Relaxed structures from a DFT study of MoCp2(NH) adsorbed on Mo/N-terminated β-Mo2N(001)

They can include metastable forms and reference structures, such as a clean host or a free molecule. Learned potentials proposed many of the starting structures, and made any amorphous part.

A slab (C10H11Mo109N55), relaxed in rev-vdW-DF2 with the first 108 atoms held:
185
Lattice="12.7318 0 0 0 12.7318 0 0 0 27.5" pbc="T T F"
Mo 2.132 0 6
Mo 6.376 0 6
Mo 10.62 0 6
Mo 2.132 4.244 6
Mo 6.376 4.244 6
Mo 10.62 4.244 6
Mo 2.132 8.488 6
Mo 6.376 8.488 6
Mo 10.62 8.488 6
N 0.01 0 6.094
N 4.254 0 6.094
N 8.498 0 6.094
N 0.01 4.244 6.094
N 4.254 4.244 6.094
N 8.498 4.244 6.094
N 0.01 8.488 6.094
N 4.254 8.488 6.094
N 8.498 8.488 6.094
Mo 0.01 2.122 6.189
Mo 4.254 2.122 6.189
Mo 8.498 2.122 6.189
Mo 0.01 6.366 6.189
Mo 4.254 6.366 6.189
Mo 8.498 6.366 6.189
Mo 0.01 10.61 6.189
Mo 4.254 10.61 6.189
Mo 8.498 10.61 6.189
Mo 2.132 2.122 7.997
Mo 6.376 2.122 7.997
Mo 10.62 2.122 7.997
Mo 2.132 6.366 7.997
Mo 6.376 6.366 7.997
Mo 10.62 6.366 7.997
Mo 2.132 10.61 7.997
Mo 6.376 10.61 7.997
Mo 10.62 10.61 7.997
N 2.132 0 8.091
N 6.376 0 8.091
N 10.62 0 8.091
N 2.132 4.244 8.091
N 6.376 4.244 8.091
N 10.62 4.244 8.091
N 2.132 8.488 8.091
N 6.376 8.488 8.091
N 10.62 8.488 8.091
Mo 0.01 0 8.185
Mo 4.254 0 8.185
Mo 8.498 0 8.185
Mo 0.01 4.244 8.185
Mo 4.254 4.244 8.185
Mo 8.498 4.244 8.185
Mo 0.01 8.488 8.185
Mo 4.254 8.488 8.185
Mo 8.498 8.488 8.185
Mo 0.01 2.122 9.993
Mo 4.254 2.122 9.993
Mo 8.498 2.122 9.993
Mo 0.01 6.366 9.993
Mo 4.254 6.366 9.993
Mo 8.498 6.366 9.993
Mo 0.01 10.61 9.993
Mo 4.254 10.61 9.993
Mo 8.498 10.61 9.993
N 2.132 2.122 10.088
N 6.376 2.122 10.088
N 10.62 2.122 10.088
N 2.132 6.366 10.088
N 6.376 6.366 10.088
N 10.62 6.366 10.088
N 2.132 10.61 10.088
N 6.376 10.61 10.088
N 10.62 10.61 10.088
Mo 2.132 0 10.182
Mo 6.376 0 10.182
Mo 10.62 0 10.182
Mo 2.132 4.244 10.182
Mo 6.376 4.244 10.182
Mo 10.62 4.244 10.182
Mo 2.132 8.488 10.182
Mo 6.376 8.488 10.182
Mo 10.62 8.488 10.182
Mo 0.01 0 11.99
Mo 4.254 0 11.99
Mo 8.498 0 11.99
Mo 0.01 4.244 11.99
Mo 4.254 4.244 11.99
Mo 8.498 4.244 11.99
Mo 0.01 8.488 11.99
Mo 4.254 8.488 11.99
Mo 8.498 8.488 11.99
N 0.01 2.122 12.084
N 4.254 2.122 12.084
N 8.498 2.122 12.084
N 0.01 6.366 12.084
N 4.254 6.366 12.084
N 8.498 6.366 12.084
N 0.01 10.61 12.084
N 4.254 10.61 12.084
N 8.498 10.61 12.084
Mo 2.132 2.122 12.178
Mo 6.376 2.122 12.178
Mo 10.62 2.122 12.178
Mo 2.132 6.366 12.178
Mo 6.376 6.366 12.178
Mo 10.62 6.366 12.178
Mo 2.132 10.61 12.178
Mo 6.376 10.61 12.178
Mo 10.62 10.61 12.178
N 4.252 0.006 14.047
N 0.014 4.235 14.038
N 4.266 4.241 14.033
N 8.505 4.247 14.043
N 0.009 8.477 14.049
N 8.498 8.481 14.05
Mo 6.402 4.238 14.149
Mo 10.624 4.222 14.1
Mo 2.122 4.258 14.058
Mo 2.133 8.484 14.141
N 4.253 8.493 14.052
Mo 6.377 8.504 14.143
Mo 10.621 8.475 14.143
N 0.008 12.723 14.053
Mo 2.113 12.712 14.119
N 8.506 12.726 14.053
Mo 10.635 12.716 14.144
Mo 6.393 0.002 14.166
Mo 4.274 2.124 14.224
Mo 8.468 2.129 14.238
Mo 4.246 6.37 14.247
Mo 0.01 2.143 14.26
Mo 12.721 6.348 14.268
Mo 8.515 6.353 14.258
Mo 0.005 10.601 14.256
Mo 4.25 10.615 14.255
Mo 8.519 10.605 14.25
Mo 6.363 6.406 15.948
Mo 2.097 2.139 16.049
Mo 6.415 2.125 15.984
Mo 4.247 4.283 16.023
Mo 10.614 6.349 15.963
Mo 2.135 6.37 15.954
Mo 0 8.481 16.038
Mo 4.252 8.486 16.048
Mo 8.512 8.489 16.041
Mo 2.144 10.598 15.964
Mo 6.383 10.604 15.973
Mo 10.62 10.59 15.976
Mo 4.273 12.711 16.038
Mo 0.035 0.08 16.085
Mo 8.495 0.061 16.084
Mo 10.573 2.103 16.137
Mo 8.408 4.127 16.141
Mo 0.007 4.168 16.208
N 2.157 4.285 16.171
N 10.58 4.267 16.186
N 6.299 4.314 16.273
N 2.127 8.483 16.307
N 6.382 8.506 16.306
N 10.622 8.461 16.32
N 10.646 12.637 16.259
N 2.183 12.679 16.252
N 6.369 12.719 16.308
C 8.825 1.522 17.842
C 7.776 2.559 17.838
Mo 0.518 2.108 18.057
H 6.707 2.284 18.085
H 8.581 0.478 18.211
N 0.121 3.998 18.172
C 10.012 2.148 18.437
C 8.33 3.757 18.475
H 1.338 11.854 18.632
C 9.661 3.466 18.83
H 3.265 1.022 18.893
H 10.811 1.583 18.908
H 7.752 4.598 18.854
H 0.23 4.665 18.941
C 1.235 0.083 19.132
C 2.243 1.083 19.258
H 10.343 4.162 19.318
C 0.072 0.533 19.815
H 11.87 12.713 19.896
C 1.695 2.148 20.046
H 2.216 3.061 20.323
C 0.362 1.799 20.399
H 12.402 2.411 20.974

A slab (C10H11Mo109N55), relaxed in rev-vdW-DF2 with the first 108 atoms held:
185
Lattice="12.7318 0 0 0 12.7318 0 0 0 27.5" pbc="T T F"
Mo 2.132 0 6
Mo 6.376 0 6
Mo 10.62 0 6
Mo 2.132 4.244 6
Mo 6.376 4.244 6
Mo 10.62 4.244 6
Mo 2.132 8.488 6
Mo 6.376 8.488 6
Mo 10.62 8.488 6
N 0.01 0 6.094
N 4.254 0 6.094
N 8.498 0 6.094
N 0.01 4.244 6.094
N 4.254 4.244 6.094
N 8.498 4.244 6.094
N 0.01 8.488 6.094
N 4.254 8.488 6.094
N 8.498 8.488 6.094
Mo 0.01 2.122 6.189
Mo 4.254 2.122 6.189
Mo 8.498 2.122 6.189
Mo 0.01 6.366 6.189
Mo 4.254 6.366 6.189
Mo 8.498 6.366 6.189
Mo 0.01 10.61 6.189
Mo 4.254 10.61 6.189
Mo 8.498 10.61 6.189
Mo 2.132 2.122 7.997
Mo 6.376 2.122 7.997
Mo 10.62 2.122 7.997
Mo 2.132 6.366 7.997
Mo 6.376 6.366 7.997
Mo 10.62 6.366 7.997
Mo 2.132 10.61 7.997
Mo 6.376 10.61 7.997
Mo 10.62 10.61 7.997
N 2.132 0 8.091
N 6.376 0 8.091
N 10.62 0 8.091
N 2.132 4.244 8.091
N 6.376 4.244 8.091
N 10.62 4.244 8.091
N 2.132 8.488 8.091
N 6.376 8.488 8.091
N 10.62 8.488 8.091
Mo 0.01 0 8.185
Mo 4.254 0 8.185
Mo 8.498 0 8.185
Mo 0.01 4.244 8.185
Mo 4.254 4.244 8.185
Mo 8.498 4.244 8.185
Mo 0.01 8.488 8.185
Mo 4.254 8.488 8.185
Mo 8.498 8.488 8.185
Mo 0.01 2.122 9.993
Mo 4.254 2.122 9.993
Mo 8.498 2.122 9.993
Mo 0.01 6.366 9.993
Mo 4.254 6.366 9.993
Mo 8.498 6.366 9.993
Mo 0.01 10.61 9.993
Mo 4.254 10.61 9.993
Mo 8.498 10.61 9.993
N 2.132 2.122 10.088
N 6.376 2.122 10.088
N 10.62 2.122 10.088
N 2.132 6.366 10.088
N 6.376 6.366 10.088
N 10.62 6.366 10.088
N 2.132 10.61 10.088
N 6.376 10.61 10.088
N 10.62 10.61 10.088
Mo 2.132 0 10.182
Mo 6.376 0 10.182
Mo 10.62 0 10.182
Mo 2.132 4.244 10.182
Mo 6.376 4.244 10.182
Mo 10.62 4.244 10.182
Mo 2.132 8.488 10.182
Mo 6.376 8.488 10.182
Mo 10.62 8.488 10.182
Mo 0.01 0 11.99
Mo 4.254 0 11.99
Mo 8.498 0 11.99
Mo 0.01 4.244 11.99
Mo 4.254 4.244 11.99
Mo 8.498 4.244 11.99
Mo 0.01 8.488 11.99
Mo 4.254 8.488 11.99
Mo 8.498 8.488 11.99
N 0.01 2.122 12.084
N 4.254 2.122 12.084
N 8.498 2.122 12.084
N 0.01 6.366 12.084
N 4.254 6.366 12.084
N 8.498 6.366 12.084
N 0.01 10.61 12.084
N 4.254 10.61 12.084
N 8.498 10.61 12.084
Mo 2.132 2.122 12.178
Mo 6.376 2.122 12.178
Mo 10.62 2.122 12.178
Mo 2.132 6.366 12.178
Mo 6.376 6.366 12.178
Mo 10.62 6.366 12.178
Mo 2.132 10.61 12.178
Mo 6.376 10.61 12.178
Mo 10.62 10.61 12.178
N 4.247 0.001 14.044
N 8.495 0.002 14.039
N 4.269 4.25 14.023
N 8.484 4.24 14.04
N 8.501 8.493 14.031
N 0.007 0.002 14.057
Mo 2.131 0.001 14.14
N 0.003 4.25 14.054
Mo 2.168 4.258 14.132
N 0.011 8.488 14.062
N 4.262 8.478 14.056
Mo 6.382 8.524 14.117
Mo 6.368 12.698 14.102
Mo 10.621 12.726 14.144
Mo 8.537 2.139 14.249
Mo 6.37 4.227 14.201
Mo 10.582 4.234 14.176
Mo 8.52 6.344 14.229
Mo 0.073 6.364 14.247
Mo 2.134 8.471 14.154
Mo 10.604 8.496 14.152
Mo 8.475 10.615 14.249
Mo 0.004 2.122 14.256
Mo 4.266 2.147 14.257
Mo 4.213 6.351 14.275
Mo 4.284 10.612 14.262
Mo 12.723 10.608 14.256
Mo 4.256 0.007 16.032
Mo 8.503 0.015 16.021
Mo 2.101 2.102 15.951
Mo 6.38 2.134 16.023
Mo 10.625 2.095 15.974
Mo 0.033 4.234 16.044
Mo 2.115 6.38 15.97
Mo 10.585 6.372 15.994
Mo 4.2 8.512 16.05
Mo 2.126 10.617 15.959
Mo 6.372 10.631 15.986
Mo 10.619 10.603 15.977
Mo 6.492 6.386 16.101
Mo 8.486 8.426 16.059
Mo 0.028 8.511 16.057
Mo 12.729 12.716 16.055
Mo 4.165 4.217 16.179
Mo 8.632 4.379 16.198
N 6.312 8.567 16.241
N 6.386 0.004 16.269
N 2.095 4.242 16.281
N 10.729 4.174 16.326
N 6.416 4.272 16.315
N 2.114 8.492 16.346
N 10.633 8.504 16.288
N 2.13 12.728 16.305
N 10.609 12.713 16.317
C 9.125 5.949 17.778
C 8.043 6.958 17.759
H 10.188 6.263 18.047
H 8.256 8.024 18.117
N 4.207 4.244 18.184
C 6.829 6.334 18.303
Mo 5.884 3.374 18.352
C 8.619 4.725 18.41
H 5.236 0.299 18.543
H 6.077 6.937 18.822
H 7.838 0.911 18.873
H 3.453 4.428 18.855
C 7.237 5.018 18.931
H 9.292 4.077 18.977
C 5.618 1.135 19.126
C 6.998 1.434 19.325
C 4.849 2.024 19.933
H 3.763 2.039 19.993
H 7.202 5.097 20.033
C 7.074 2.52 20.227
C 5.744 2.896 20.607
H 7.989 2.989 20.577
H 5.474 3.694 21.293

A slab (C10H11Mo109N55), relaxed in rev-vdW-DF2 with the first 108 atoms held:
185
Lattice="12.7318 0 0 0 12.7318 0 0 0 27.5" pbc="T T F"
Mo 2.132 0 6
Mo 6.376 0 6
Mo 10.62 0 6
Mo 2.132 4.244 6
Mo 6.376 4.244 6
Mo 10.62 4.244 6
Mo 2.132 8.488 6
Mo 6.376 8.488 6
Mo 10.62 8.488 6
N 0.01 0 6.094
N 4.254 0 6.094
N 8.498 0 6.094
N 0.01 4.244 6.094
N 4.254 4.244 6.094
N 8.498 4.244 6.094
N 0.01 8.488 6.094
N 4.254 8.488 6.094
N 8.498 8.488 6.094
Mo 0.01 2.122 6.189
Mo 4.254 2.122 6.189
Mo 8.498 2.122 6.189
Mo 0.01 6.366 6.189
Mo 4.254 6.366 6.189
Mo 8.498 6.366 6.189
Mo 0.01 10.61 6.189
Mo 4.254 10.61 6.189
Mo 8.498 10.61 6.189
Mo 2.132 2.122 7.997
Mo 6.376 2.122 7.997
Mo 10.62 2.122 7.997
Mo 2.132 6.366 7.997
Mo 6.376 6.366 7.997
Mo 10.62 6.366 7.997
Mo 2.132 10.61 7.997
Mo 6.376 10.61 7.997
Mo 10.62 10.61 7.997
N 2.132 0 8.091
N 6.376 0 8.091
N 10.62 0 8.091
N 2.132 4.244 8.091
N 6.376 4.244 8.091
N 10.62 4.244 8.091
N 2.132 8.488 8.091
N 6.376 8.488 8.091
N 10.62 8.488 8.091
Mo 0.01 0 8.185
Mo 4.254 0 8.185
Mo 8.498 0 8.185
Mo 0.01 4.244 8.185
Mo 4.254 4.244 8.185
Mo 8.498 4.244 8.185
Mo 0.01 8.488 8.185
Mo 4.254 8.488 8.185
Mo 8.498 8.488 8.185
Mo 0.01 2.122 9.993
Mo 4.254 2.122 9.993
Mo 8.498 2.122 9.993
Mo 0.01 6.366 9.993
Mo 4.254 6.366 9.993
Mo 8.498 6.366 9.993
Mo 0.01 10.61 9.993
Mo 4.254 10.61 9.993
Mo 8.498 10.61 9.993
N 2.132 2.122 10.088
N 6.376 2.122 10.088
N 10.62 2.122 10.088
N 2.132 6.366 10.088
N 6.376 6.366 10.088
N 10.62 6.366 10.088
N 2.132 10.61 10.088
N 6.376 10.61 10.088
N 10.62 10.61 10.088
Mo 2.132 0 10.182
Mo 6.376 0 10.182
Mo 10.62 0 10.182
Mo 2.132 4.244 10.182
Mo 6.376 4.244 10.182
Mo 10.62 4.244 10.182
Mo 2.132 8.488 10.182
Mo 6.376 8.488 10.182
Mo 10.62 8.488 10.182
Mo 0.01 0 11.99
Mo 4.254 0 11.99
Mo 8.498 0 11.99
Mo 0.01 4.244 11.99
Mo 4.254 4.244 11.99
Mo 8.498 4.244 11.99
Mo 0.01 8.488 11.99
Mo 4.254 8.488 11.99
Mo 8.498 8.488 11.99
N 0.01 2.122 12.084
N 4.254 2.122 12.084
N 8.498 2.122 12.084
N 0.01 6.366 12.084
N 4.254 6.366 12.084
N 8.498 6.366 12.084
N 0.01 10.61 12.084
N 4.254 10.61 12.084
N 8.498 10.61 12.084
Mo 2.132 2.122 12.178
Mo 6.376 2.122 12.178
Mo 10.62 2.122 12.178
Mo 2.132 6.366 12.178
Mo 6.376 6.366 12.178
Mo 10.62 6.366 12.178
Mo 2.132 10.61 12.178
Mo 6.376 10.61 12.178
Mo 10.62 10.61 12.178
N 4.261 4.259 14.014
N 4.249 8.507 14.045
N 8.494 8.483 14.039
Mo 6.368 12.69 13.996
N 0.016 0.011 14.066
N 4.267 0.022 14.079
N 8.485 0.004 14.069
N 0.01 4.245 14.055
Mo 2.143 4.234 14.129
Mo 6.366 4.25 14.132
N 8.495 4.237 14.053
N 0.008 8.493 14.061
Mo 6.376 8.463 14.101
Mo 10.619 8.486 14.142
Mo 10.596 0.008 14.168
Mo 4.173 2.133 14.227
Mo 8.57 2.142 14.238
Mo 10.62 4.224 14.154
Mo 4.284 6.379 14.246
Mo 2.132 8.472 14.152
Mo 2.172 12.728 14.174
Mo 12.688 2.123 14.253
Mo 0.027 6.373 14.255
Mo 8.464 6.363 14.258
Mo 0.004 10.614 14.259
Mo 4.275 10.639 14.266
Mo 8.461 10.616 14.252
Mo 10.627 10.594 15.95
Mo 2.178 2.105 15.993
Mo 10.65 2.147 15.976
Mo 12.727 4.295 16.05
Mo 2.134 6.354 15.966
Mo 6.373 6.395 15.988
Mo 10.622 6.373 15.961
Mo 4.238 8.498 16.029
Mo 8.507 8.472 16.021
Mo 2.109 10.579 15.977
Mo 6.328 10.616 15.986
N 6.33 0.024 16.097
Mo 8.609 0.121 16.12
Mo 4.254 4.215 16.052
Mo 8.532 4.291 16.051
Mo 0.022 8.49 16.058
Mo 12.703 12.713 16.058
Mo 4.188 0.188 16.204
N 2.111 4.239 16.26
N 6.428 4.337 16.265
N 10.633 4.25 16.344
N 2.137 8.457 16.323
N 6.372 8.493 16.262
N 10.622 8.485 16.309
N 2.036 12.642 16.317
N 10.653 -0.001 16.371
Mo 6.357 2.122 16.515
N 7.943 1.29 17.667
C 3.604 1.71 17.797
C 4.525 2.876 17.8
H 4.104 3.926 18.035
H 2.521 1.875 18.099
Mo 6.615 12.453 18.179
H 6.753 9.326 18.317
H 9.114 10.687 18.335
H 8.446 1.829 18.377
C 4.271 0.64 18.592
C 5.699 2.57 18.598
C 6.954 10.264 18.827
C 8.216 10.96 18.887
H 6.258 3.361 19.107
C 5.46 1.258 19.233
H 3.661 12.662 19.153
C 6.098 10.865 19.808
C 8.119 11.96 19.907
H 5.071 10.571 20.012
H 8.904 12.658 20.189
H 5.515 1.222 20.324
C 6.836 11.869 20.491
H 6.47 12.481 21.308

A slab (C10H11Mo109N55), relaxed in rev-vdW-DF2 with the first 108 atoms held:
185
Lattice="12.7318 0 0 0 12.7318 0 0 0 27.5" pbc="T T F"
Mo 2.132 0 6
Mo 6.376 0 6
Mo 10.62 0 6
Mo 2.132 4.244 6
Mo 6.376 4.244 6
Mo 10.62 4.244 6
Mo 2.132 8.488 6
Mo 6.376 8.488 6
Mo 10.62 8.488 6
N 0.01 0 6.094
N 4.254 0 6.094
N 8.498 0 6.094
N 0.01 4.244 6.094
N 4.254 4.244 6.094
N 8.498 4.244 6.094
N 0.01 8.488 6.094
N 4.254 8.488 6.094
N 8.498 8.488 6.094
Mo 0.01 2.122 6.189
Mo 4.254 2.122 6.189
Mo 8.498 2.122 6.189
Mo 0.01 6.366 6.189
Mo 4.254 6.366 6.189
Mo 8.498 6.366 6.189
Mo 0.01 10.61 6.189
Mo 4.254 10.61 6.189
Mo 8.498 10.61 6.189
Mo 2.132 2.122 7.997
Mo 6.376 2.122 7.997
Mo 10.62 2.122 7.997
Mo 2.132 6.366 7.997
Mo 6.376 6.366 7.997
Mo 10.62 6.366 7.997
Mo 2.132 10.61 7.997
Mo 6.376 10.61 7.997
Mo 10.62 10.61 7.997
N 2.132 0 8.091
N 6.376 0 8.091
N 10.62 0 8.091
N 2.132 4.244 8.091
N 6.376 4.244 8.091
N 10.62 4.244 8.091
N 2.132 8.488 8.091
N 6.376 8.488 8.091
N 10.62 8.488 8.091
Mo 0.01 0 8.185
Mo 4.254 0 8.185
Mo 8.498 0 8.185
Mo 0.01 4.244 8.185
Mo 4.254 4.244 8.185
Mo 8.498 4.244 8.185
Mo 0.01 8.488 8.185
Mo 4.254 8.488 8.185
Mo 8.498 8.488 8.185
Mo 0.01 2.122 9.993
Mo 4.254 2.122 9.993
Mo 8.498 2.122 9.993
Mo 0.01 6.366 9.993
Mo 4.254 6.366 9.993
Mo 8.498 6.366 9.993
Mo 0.01 10.61 9.993
Mo 4.254 10.61 9.993
Mo 8.498 10.61 9.993
N 2.132 2.122 10.088
N 6.376 2.122 10.088
N 10.62 2.122 10.088
N 2.132 6.366 10.088
N 6.376 6.366 10.088
N 10.62 6.366 10.088
N 2.132 10.61 10.088
N 6.376 10.61 10.088
N 10.62 10.61 10.088
Mo 2.132 0 10.182
Mo 6.376 0 10.182
Mo 10.62 0 10.182
Mo 2.132 4.244 10.182
Mo 6.376 4.244 10.182
Mo 10.62 4.244 10.182
Mo 2.132 8.488 10.182
Mo 6.376 8.488 10.182
Mo 10.62 8.488 10.182
Mo 0.01 0 11.99
Mo 4.254 0 11.99
Mo 8.498 0 11.99
Mo 0.01 4.244 11.99
Mo 4.254 4.244 11.99
Mo 8.498 4.244 11.99
Mo 0.01 8.488 11.99
Mo 4.254 8.488 11.99
Mo 8.498 8.488 11.99
N 0.01 2.122 12.084
N 4.254 2.122 12.084
N 8.498 2.122 12.084
N 0.01 6.366 12.084
N 4.254 6.366 12.084
N 8.498 6.366 12.084
N 0.01 10.61 12.084
N 4.254 10.61 12.084
N 8.498 10.61 12.084
Mo 2.132 2.122 12.178
Mo 6.376 2.122 12.178
Mo 10.62 2.122 12.178
Mo 2.132 6.366 12.178
Mo 6.376 6.366 12.178
Mo 10.62 6.366 12.178
Mo 2.132 10.61 12.178
Mo 6.376 10.61 12.178
Mo 10.62 10.61 12.178
N 8.488 0.006 14.029
N 4.255 4.234 14.047
N 8.501 4.237 14.043
N 8.498 8.482 14.028
N 4.272 12.727 14.039
N 0.011 4.243 14.059
Mo 2.132 4.234 14.146
Mo 6.376 4.249 14.118
Mo 10.621 4.256 14.146
N 0.009 8.489 14.063
N 4.261 8.49 14.055
Mo 6.384 8.472 14.124
N 0.001 12.727 14.059
Mo 2.147 12.719 14.138
Mo 10.579 0.005 14.156
Mo 8.484 6.361 14.25
Mo 2.135 8.497 14.153
Mo 10.603 8.482 14.152
Mo 0.064 10.612 14.246
Mo 8.513 10.623 14.232
Mo 6.402 12.712 14.163
Mo 0.007 2.123 14.259
Mo 4.233 2.107 14.259
Mo 8.524 2.116 14.267
Mo 4.279 6.362 14.258
Mo 12.722 6.371 14.256
Mo 4.223 10.617 14.257
Mo 0.053 0.008 16.05
Mo 2.119 2.142 15.958
Mo 10.63 2.146 15.971
Mo 4.242 4.273 16.035
Mo 8.511 4.251 16.027
Mo 2.125 6.361 15.962
Mo 6.374 6.356 15.978
Mo 10.624 6.376 15.978
Mo 4.196 8.47 16.048
Mo 2.122 10.592 15.966
Mo 10.589 10.614 15.997
Mo 4.161 0.012 16.094
Mo 6.37 2.155 16.07
Mo 12.728 4.264 16.055
Mo 0.029 8.476 16.058
Mo 8.495 8.546 16.06
Mo 6.449 10.575 16.143
N 6.313 8.406 16.25
Mo 8.592 12.571 16.175
N 10.714 0.075 16.299
N 2.125 4.246 16.314
N 6.377 4.279 16.26
N 10.612 4.265 16.322
N 2.114 8.483 16.348
N 10.637 8.478 16.287
N 2.116 12.72 16.332
N 6.413 12.717 16.283
C 8.087 9.991 17.753
C 9.113 11.057 17.781
N 6.38 2.129 18.085
H 8.362 8.925 18.089
H 10.187 10.8 18.063
Mo 5.532 0.462 18.361
C 6.866 10.519 18.361
C 8.521 12.261 18.383
H 2.487 1.266 18.553
H 6.546 2.94 18.69
H 9.133 0.239 18.945
H 6.172 9.845 18.87
H 2.985 11.371 18.904
C 7.181 11.857 18.956
C 3.308 0.848 19.134
C 3.554 12.189 19.338
C 4.238 1.584 19.924
H 4.298 2.668 19.975
H 7.217 11.847 20.06
C 4.649 12.076 20.23
C 5.078 0.661 20.604
H 5.086 11.144 20.577
H 5.886 0.904 21.288
